Relaxed crystal structures

Sc4TiGe3 (P-31m), relaxed in r2SCAN:
{"group": "P-31m", "cell": {"a": 7.893, "c": 5.715}, "sites": [["Ti", "2c", "1/3", "2/3", 0], ["Sc", "2d", "1/3", "2/3", 0.5], ["Sc", "6k", 0.2436, 0, 0.246], ["Ge", "6k", 0.605, 0, 0.2378]]}

La2ScTiGe2 (Immm), relaxed in r2SCAN:
{"group": "Immm", "cell": {"a": 4.335, "b": 4.259, "c": 16.272}, "sites": [["Sc", "2b", 0, 0.5, 0.5], ["Ti", "2d", 0.5, 0, 0.5], ["La", "4i", 0, 0, 0.3252], ["Ge", "4i", 0, 0, 0.1163]]}

La2GeSi (P21/m), relaxed in r2SCAN:
{"group": "P2_1/m", "cell": {"a": 9.151, "b": 4.063, "c": 6.138, "beta": 111.92}, "sites": [["La", "2e", 0.0723, 0.75, 0.2822], ["La", "2e", 0.5696, 0.75, 0.2844], ["Si", "2e", 0.2851, 0.25, 0.1409], ["Ge", "2e", 0.7851, 0.25, 0.1407]]}

Y2GeSi (P21/m), relaxed in r2SCAN:
{"group": "P2_1/m", "cell": {"a": 8.579, "b": 3.896, "c": 5.734, "beta": 111.96}, "sites": [["Y", "2e", 0.0713, 0.75, 0.2778], ["Y", "2e", 0.5683, 0.75, 0.2807], ["Si", "2e", 0.2899, 0.25, 0.1594], ["Ge", "2e", 0.7903, 0.25, 0.1606]]}

La6NiCu2Ge3 (P21/m), relaxed in r2SCAN:
{"group": "P2_1/m", "cell": {"a": 8.371, "b": 12.896, "c": 6.201, "beta": 110.89}, "sites": [["La", "2e", 0.0813, 0.75, 0.2769], ["La", "4f", 0.0954, 0.0865, 0.2857], ["La", "2e", 0.5566, 0.75, 0.2712], ["La", "4f", 0.5481, 0.0902, 0.2747], ["Ni", "2e", 0.2685, 0.25, 0.0735], ["Cu", "4f", 0.272, 0.5835, 0.0909], ["Ge", "2e", 0.7963, 0.25, 0.1625], ["Ge", "4f", 0.7946, 0.5805, 0.1614]]}

Ca5LaCoGe5 (P21/m), relaxed in r2SCAN:
{"group": "P2_1/m", "cell": {"a": 8.966, "b": 12.493, "c": 5.875, "beta": 112.72}, "sites": [["La", "2e", 0.07, 0.75, 0.2853], ["Ca", "4f", 0.0711, 0.0807, 0.2719], ["Ca", "2e", 0.5751, 0.75, 0.2961], ["Ca", "4f", 0.5607, 0.0843, 0.2614], ["Co", "2e", 0.2616, 0.25, 0.0578], ["Ge", "4f", 0.2888, 0.5867, 0.1543], ["Ge", "2e", 0.781, 0.25, 0.133], ["Ge", "4f", 0.7841, 0.5822, 0.1385]]}

Ca6NiGe5 (P21/m), relaxed in PBEsol:
{"group": "P2_1/m", "cell": {"a": 8.883, "b": 12.293, "c": 5.716, "beta": 113.31}, "sites": [["Ca", "2e", 0.0662, 0.75, 0.27], ["Ca", "4f", 0.071, 0.0828, 0.2779], ["Ca", "2e", 0.5773, 0.75, 0.2982], ["Ca", "4f", 0.5662, 0.0858, 0.2683], ["Ni", "2e", 0.2711, 0.25, 0.0875], ["Ge", "4f", 0.2891, 0.5868, 0.1516], ["Ge", "2e", 0.7864, 0.25, 0.1487], ["Ge", "4f", 0.7823, 0.585, 0.1278]]}

Ca6La6NiGe11 (P21/m), relaxed in r2SCAN:
{"group": "P2_1/m", "cell": {"a": 18.14, "b": 12.254, "c": 5.986, "beta": 112.25}, "sites": [["La", "4f", 0.1644, 0.0877, 0.2769], ["La", "4f", 0.4056, 0.0892, 0.2782], ["Ca", "4f", 0.6584, 0.0869, 0.2681], ["Ca", "4f", 0.9082, 0.0831, 0.2724], ["Ca", "2e", 0.1586, 0.75, 0.2694], ["Ca", "2e", 0.4094, 0.75, 0.2702], ["La", "2e", 0.6621, 0.75, 0.2892], ["La", "2e", 0.9101, 0.75, 0.2817], ["Ni", "2e", 0.2655, 0.25, 0.1205], ["Ge", "2e", 0.0174, 0.25, 0.1497], ["Ge", "2e", 0.5199, 0.25, 0.1529], ["Ge", "2e", 0.769, 0.25, 0.1499], ["Ge", "4f", 0.0191, 0.5821, 0.1495], ["Ge", "4f", 0.2681, 0.5869, 0.1415], ["Ge", "4f", 0.5179, 0.582, 0.1504], ["Ge", "4f", 0.7681, 0.5836, 0.1424]]}

La5ThAlGe5 (P21/m), relaxed in PBEsol:
{"group": "P2_1/m", "cell": {"a": 9.054, "b": 12.274, "c": 6.06, "beta": 111.95}, "sites": [["Th", "2e", 0.0707, 0.75, 0.2626], ["La", "4f", 0.0683, 0.0808, 0.2879], ["La", "2e", 0.5607, 0.75, 0.2617], ["La", "4f", 0.5752, 0.0802, 0.2867], ["Al", "2e", 0.2868, 0.25, 0.1541], ["Ge", "4f", 0.2843, 0.5824, 0.1459], ["Ge", "2e", 0.7969, 0.25, 0.1815], ["Ge", "4f", 0.7885, 0.5878, 0.1444]]}

Ce2GeSi (P21/m), relaxed in r2SCAN:
{"group": "P2_1/m", "cell": {"a": 8.912, "b": 4.017, "c": 6.042, "beta": 111.74}, "sites": [["Ce", "2e", 0.0729, 0.75, 0.282], ["Ce", "2e", 0.5695, 0.75, 0.2846], ["Si", "2e", 0.2862, 0.25, 0.1412], ["Ge", "2e", 0.7846, 0.25, 0.1423]]}
